Relaxed structures: ZnO/Mg0.125Cd0.1875Zn0.6875O on ZnO(10−10)

Each layer is strained to the substrate's lattice, and an alloy is one quasirandom cell.

A superlattice of the two layers (Cd6Mg4O64Zn54), relaxed in r2SCAN:
128
Lattice="10.428 0 0 0 6.456 0 0 0 22.9035" pbc="T T T"
O 0.677 1.602 0.859
Zn 3.872 1.589 0.876
O 5.843 1.582 0.931
Zn 9.112 1.582 0.933
Zn 3.943 4.826 0.944
O 5.908 4.843 0.954
Zn 9.035 4.864 0.952
O 0.575 4.841 1.088
O 3.255 3.207 1.833
O 3.249 6.439 1.848
Zn 1.273 0.023 1.909
Zn 6.505 0 1.895
O 8.473 0.016 1.928
Zn 1.275 3.196 1.881
Zn 6.498 3.198 1.857
O 8.476 3.202 1.861
O 0.655 3.199 3.748
Zn 3.891 3.204 3.714
O 5.867 3.205 3.725
Zn 9.104 3.207 3.729
Zn 3.886 6.436 3.725
O 5.857 6.438 3.747
Zn 9.113 6.443 3.776
O 0.66 6.455 3.769
Zn 1.295 1.605 4.7
O 3.268 1.597 4.666
Zn 6.497 1.594 4.672
O 8.471 1.606 4.687
Zn 1.285 4.819 4.676
O 3.262 4.817 4.661
Zn 6.499 4.819 4.663
O 8.476 4.817 4.677
Zn 3.893 1.594 6.538
O 5.866 1.589 6.532
Zn 9.109 1.595 6.545
O 0.66 4.833 6.544
Zn 3.892 4.827 6.534
O 5.866 4.836 6.525
Zn 9.11 4.834 6.54
O 0.657 1.6 6.556
Zn 6.504 3.214 7.434
Zn 1.291 3.216 7.477
O 3.263 3.212 7.472
O 8.478 3.217 7.46
Zn 1.288 6.443 7.489
O 3.266 6.439 7.486
Zn 6.5 6.438 7.479
O 8.478 6.441 7.488
O 5.879 0.003 9.348
O 0.655 3.225 9.338
Zn 3.899 3.221 9.341
O 5.866 3.226 9.281
Zn 9.108 3.231 9.317
O 0.65 0.014 9.353
Zn 3.902 0.004 9.356
Zn 9.098 0.007 9.362
Zn 6.497 4.817 10.248
Zn 1.286 1.625 10.291
O 3.258 1.616 10.298
Zn 6.498 1.641 10.257
O 8.483 1.638 10.284
Zn 1.292 4.843 10.251
O 3.263 4.838 10.282
O 8.479 4.828 10.274
Zn 9.164 1.69 12.136
O 5.807 1.778 12.077
O 5.805 4.702 12.068
O 0.712 4.839 12.124
Zn 9.165 4.794 12.122
O 0.717 1.641 12.183
Zn 3.852 1.651 12.176
Zn 3.851 4.814 12.158
O 8.62 0.01 12.944
Cd 6.443 0.008 13.116
Mg 6.494 3.246 13.134
Zn 1.345 6.444 13.07
O 3.35 0.001 13.161
O 3.258 3.238 13.212
O 8.466 3.244 13.157
Zn 1.282 3.263 13.155
Cd 9.107 0.007 15.044
O 5.936 3.238 15.023
O 0.549 3.391 14.965
O 0.857 6.373 14.951
Zn 3.961 3.268 15.056
Zn 9.011 3.254 15.073
Zn 3.895 6.428 15.074
O 5.877 0.003 15.197
O 3.523 1.636 16.078
Mg 6.413 1.647 16.097
Cd 1.342 1.701 16.058
Zn 1.311 4.839 16.054
O 3.289 4.823 16.076
Zn 6.447 4.822 16.102
O 8.394 1.729 16.154
O 8.415 4.759 16.181
O 5.794 4.978 17.934
O 5.861 1.51 17.951
Zn 3.909 1.593 18.014
Zn 9.098 1.599 17.988
O 0.735 4.868 17.952
Zn 3.841 4.869 17.977
Zn 9.167 4.881 17.983
O 0.642 1.63 18.096
O 8.628 3.255 18.888
Zn 1.272 0.019 18.998
O 3.252 0.007 19.007
Mg 6.5 0.005 18.969
O 3.343 3.23 18.991
Zn 1.335 3.254 18.952
Cd 6.455 3.257 19.05
O 8.472 6.45 18.986
O 0.563 0.122 20.818
O 0.892 3.171 20.841
Zn 3.959 0.025 20.854
Zn 3.882 3.197 20.912
O 5.931 6.439 20.853
Zn 9.021 6.452 20.893
Cd 9.143 3.22 20.978
O 5.862 3.207 21.127
Zn 1.32 1.59 21.889
O 3.299 1.573 21.886
O 3.545 4.865 21.909
Zn 6.449 1.543 21.961
O 8.409 1.479 22.021
Cd 1.363 4.94 21.987
Mg 6.408 4.878 21.967
O 8.381 4.965 22.011
